Relaxed structures from a DFT study of CoH(PF3)2 adsorbed on Co/Si-terminated CoSi(100)

They can include metastable forms and reference structures, such as a clean host or a free molecule. Learned potentials proposed many of the starting structures, and made any amorphous part.

A slab (Co49F6HP2Si48), relaxed in rev-vdW-DF2 with the first 48 atoms held:
106
Lattice="12.4992 0 0 -3.1248 9.3744 0 0 0 25" pbc="T T F"
Co 0 2.219 6
Co 6.25 2.219 6
Co 3.125 5.344 6
Co 9.374 5.344 6
Co 0 8.469 6
Co 6.25 8.469 6
Si 0.983 0 6.055
Si 7.232 0 6.055
Si 4.107 3.125 6.055
Si 10.357 3.125 6.055
Si 0.983 6.25 6.055
Si 7.232 6.25 6.055
Si 4.687 0.58 6.874
Si 10.937 0.58 6.874
Co 2.468 1.562 6.929
Co 8.718 1.562 6.929
Si 1.562 3.704 6.874
Si 7.812 3.704 6.874
Co -0.657 4.687 6.929
Co 5.593 4.687 6.929
Si -1.562 6.829 6.874
Si 4.687 6.829 6.874
Co 2.468 7.812 6.929
Co 8.718 7.812 6.929
Co 4.687 2.468 8.21
Co 10.937 2.468 8.21
Co 1.562 5.593 8.21
Co 7.812 5.593 8.21
Co -1.562 8.718 8.21
Co 4.687 8.718 8.21
Si 0.58 1.562 8.264
Si 6.829 1.562 8.264
Si 3.704 4.687 8.264
Si 9.954 4.687 8.264
Si 0.58 7.812 8.264
Si 6.829 7.812 8.264
Co 5.344 0 9.139
Co 11.594 0 9.139
Si 3.125 0.983 9.084
Si 9.374 0.983 9.084
Co 2.219 3.125 9.139
Co 8.469 3.125 9.139
Si 0 4.107 9.084
Si 6.25 4.107 9.084
Co -0.906 6.25 9.139
Co 5.344 6.25 9.139
Si 3.125 7.232 9.084
Si 9.374 7.232 9.084
Co 0.005 2.207 10.429
Co 6.256 2.228 10.43
Co 3.136 5.341 10.423
Co 9.399 5.337 10.411
Co 0.016 8.464 10.428
Co 6.276 8.472 10.424
Si 7.238 0.012 10.481
Si 4.105 3.133 10.503
Si 10.358 3.114 10.491
Si 0.985 6.244 10.498
Si 7.242 6.241 10.466
Si -2.139 9.371 10.488
Si 4.693 0.574 11.311
Co 2.477 1.53 11.311
Co 8.734 1.546 11.323
Si 1.565 3.686 11.304
Si 7.814 3.699 11.295
Co -0.641 4.651 11.308
Co 5.594 4.698 11.342
Si -1.544 6.817 11.295
Si 4.698 6.822 11.294
Co 2.479 7.792 11.313
Co 8.746 7.791 11.296
Si 10.934 0.559 11.354
Co 4.726 2.498 12.622
Co 10.963 2.482 12.622
Co 1.613 5.598 12.617
Co 7.868 5.607 12.57
Co -1.512 8.736 12.613
Co 4.711 8.711 12.57
Si 6.873 7.75 12.718
Si 0.569 1.508 12.832
Si 6.852 1.57 12.794
Si 9.986 4.671 12.845
Si 3.745 4.666 12.889
Si 0.612 7.795 12.854
Co 2.195 3.054 13.406
Co 8.425 3.129 13.412
Co -0.898 6.191 13.396
Si 3.212 7.174 13.438
Si 9.492 7.165 13.441
Co 2.225 9.317 13.426
Si 3.223 0.941 13.461
Si 0.084 4.049 13.464
Si 6.327 4.118 13.503
Co 5.357 6.234 13.492
Co 8.44 9.262 13.516
Si 9.412 1.054 13.58
Co 6.152 8.525 14.777
H 5.761 6.927 14.962
F 6.318 0.22 15.732
P 7.715 8.398 16.109
P 4.699 9.157 16.119
F 12.037 0.082 16.18
F 8.578 7.075 16.286
F 8.123 1.056 17.008
F 4.278 8.174 17.281
F 7.325 8.531 17.645

A slab (Co49F6HP2Si48), relaxed in rev-vdW-DF2 with the first 48 atoms held:
106
Lattice="12.4992 0 0 -3.1248 9.3744 0 0 0 25" pbc="T T F"
Co 0 2.219 6
Co 6.25 2.219 6
Co 3.125 5.344 6
Co 9.374 5.344 6
Co 0 8.469 6
Co 6.25 8.469 6
Si 0.983 0 6.055
Si 7.232 0 6.055
Si 4.107 3.125 6.055
Si 10.357 3.125 6.055
Si 0.983 6.25 6.055
Si 7.232 6.25 6.055
Si 4.687 0.58 6.874
Si 10.937 0.58 6.874
Co 2.468 1.562 6.929
Co 8.718 1.562 6.929
Si 1.562 3.704 6.874
Si 7.812 3.704 6.874
Co -0.657 4.687 6.929
Co 5.593 4.687 6.929
Si -1.562 6.829 6.874
Si 4.687 6.829 6.874
Co 2.468 7.812 6.929
Co 8.718 7.812 6.929
Co 4.687 2.468 8.21
Co 10.937 2.468 8.21
Co 1.562 5.593 8.21
Co 7.812 5.593 8.21
Co -1.562 8.718 8.21
Co 4.687 8.718 8.21
Si 0.58 1.562 8.264
Si 6.829 1.562 8.264
Si 3.704 4.687 8.264
Si 9.954 4.687 8.264
Si 0.58 7.812 8.264
Si 6.829 7.812 8.264
Co 5.344 0 9.139
Co 11.594 0 9.139
Si 3.125 0.983 9.084
Si 9.374 0.983 9.084
Co 2.219 3.125 9.139
Co 8.469 3.125 9.139
Si 0 4.107 9.084
Si 6.25 4.107 9.084
Co -0.906 6.25 9.139
Co 5.344 6.25 9.139
Si 3.125 7.232 9.084
Si 9.374 7.232 9.084
Co 0.006 2.217 10.422
Co 6.273 2.217 10.418
Co 3.142 5.348 10.426
Co 9.389 5.335 10.428
Co 0.011 8.472 10.429
Co 6.266 8.454 10.426
Si 0.982 0.001 10.499
Si 4.115 3.134 10.481
Si 10.359 3.121 10.499
Si 7.233 6.234 10.502
Si 0.982 6.258 10.478
Si 4.118 9.368 10.48
Si 4.691 0.576 11.305
Si 10.952 0.559 11.302
Co 8.755 1.525 11.299
Co 2.469 1.56 11.323
Si 1.57 3.69 11.321
Si 7.819 3.689 11.309
Co -0.638 4.657 11.319
Co 5.617 4.67 11.324
Si -1.555 6.815 11.303
Si 4.708 6.815 11.32
Co 2.476 7.815 11.294
Co 8.73 7.772 11.316
Co 4.755 2.486 12.567
Co 11.005 2.478 12.619
Co 1.589 5.636 12.578
Co 7.852 5.589 12.632
Co -1.523 8.728 12.614
Co 4.729 8.73 12.602
Si 6.872 1.546 12.775
Si 3.692 4.693 12.76
Si 6.833 7.743 12.845
Si 0.623 1.547 12.868
Si 9.987 4.66 12.852
Si 0.61 7.806 12.854
Co 8.493 3.044 13.396
Co -0.902 6.189 13.409
Si 3.167 7.229 13.44
Co 2.202 9.345 13.439
Co 8.459 9.301 13.4
Si 9.478 0.918 13.454
Si 3.204 0.957 13.455
Co 2.257 3.068 13.498
Si 0.124 4.074 13.484
Co 5.254 6.179 13.513
Si 9.469 7.17 13.466
Si 6.393 4.033 13.576
Co 4.491 3.874 14.796
H 2.883 3.519 14.979
F 5.693 0.955 15.702
P 5.183 2.433 16.119
P 4.359 5.426 16.14
F 3.073 6.355 16.253
F 5.47 6.558 16.3
F 6.439 2.767 17.022
F 4.218 1.941 17.269
F 4.368 4.996 17.67

A slab (Co49F6HP2Si48), relaxed in rev-vdW-DF2 with the first 48 atoms held:
106
Lattice="12.4992 0 0 -3.1248 9.3744 0 0 0 25" pbc="T T F"
Co 0 2.219 6
Co 6.25 2.219 6
Co 3.125 5.344 6
Co 9.374 5.344 6
Co 0 8.469 6
Co 6.25 8.469 6
Si 0.983 0 6.055
Si 7.232 0 6.055
Si 4.107 3.125 6.055
Si 10.357 3.125 6.055
Si 0.983 6.25 6.055
Si 7.232 6.25 6.055
Si 4.687 0.58 6.874
Si 10.937 0.58 6.874
Co 2.468 1.562 6.929
Co 8.718 1.562 6.929
Si 1.562 3.704 6.874
Si 7.812 3.704 6.874
Co -0.657 4.687 6.929
Co 5.593 4.687 6.929
Si -1.562 6.829 6.874
Si 4.687 6.829 6.874
Co 2.468 7.812 6.929
Co 8.718 7.812 6.929
Co 4.687 2.468 8.21
Co 10.937 2.468 8.21
Co 1.562 5.593 8.21
Co 7.812 5.593 8.21
Co -1.562 8.718 8.21
Co 4.687 8.718 8.21
Si 0.58 1.562 8.264
Si 6.829 1.562 8.264
Si 3.704 4.687 8.264
Si 9.954 4.687 8.264
Si 0.58 7.812 8.264
Si 6.829 7.812 8.264
Co 5.344 0 9.139
Co 11.594 0 9.139
Si 3.125 0.983 9.084
Si 9.374 0.983 9.084
Co 2.219 3.125 9.139
Co 8.469 3.125 9.139
Si 0 4.107 9.084
Si 6.25 4.107 9.084
Co -0.906 6.25 9.139
Co 5.344 6.25 9.139
Si 3.125 7.232 9.084
Si 9.374 7.232 9.084
Co 0.007 2.219 10.421
Co 6.28 2.233 10.422
Co 3.136 5.339 10.425
Co 9.386 5.335 10.428
Co 0.009 8.47 10.43
Co 6.27 8.464 10.421
Si 0.98 0.001 10.5
Si 7.242 0.004 10.48
Si 4.115 3.126 10.488
Si 10.36 3.122 10.5
Si 7.232 6.244 10.503
Si 0.978 6.252 10.48
Si 4.694 0.565 11.297
Si 10.952 0.564 11.302
Co 8.75 1.529 11.308
Co 2.468 1.551 11.325
Si 1.569 3.685 11.321
Si 7.827 3.686 11.313
Co -0.638 4.657 11.324
Si -1.562 6.814 11.306
Si 4.711 6.83 11.299
Co 2.477 7.803 11.284
Co 8.729 7.778 11.314
Co 5.602 4.69 11.358
Co 4.763 2.444 12.56
Co 11.005 2.483 12.621
Co 1.584 5.632 12.59
Co 7.841 5.581 12.625
Co -1.525 8.727 12.615
Co 4.725 8.716 12.588
Si 3.686 4.707 12.741
Si 6.877 1.523 12.829
Si 0.598 7.801 12.845
Si 0.633 1.553 12.874
Si 9.977 4.662 12.858
Si 6.855 7.762 12.885
Co 8.484 3.045 13.413
Co -0.913 6.187 13.414
Si 3.165 7.214 13.426
Co 2.209 9.316 13.423
Co 8.464 9.318 13.4
Si 3.223 0.939 13.468
Si 9.482 0.917 13.458
Co 2.279 3.06 13.493
Si 0.12 4.067 13.486
Si 9.456 7.18 13.47
Si 6.37 3.998 13.552
Co 5.321 6.185 13.56
Co 4.474 3.977 14.736
H 3.03 3.229 14.968
P 5.365 6.475 15.613
F 5.524 7.995 16.067
F 5.1 1.354 16.335
P 5.238 2.941 16.361
F 6.519 5.919 16.541
F 4.115 6.186 16.558
F 6.776 2.969 16.75
F 4.651 3.172 17.812
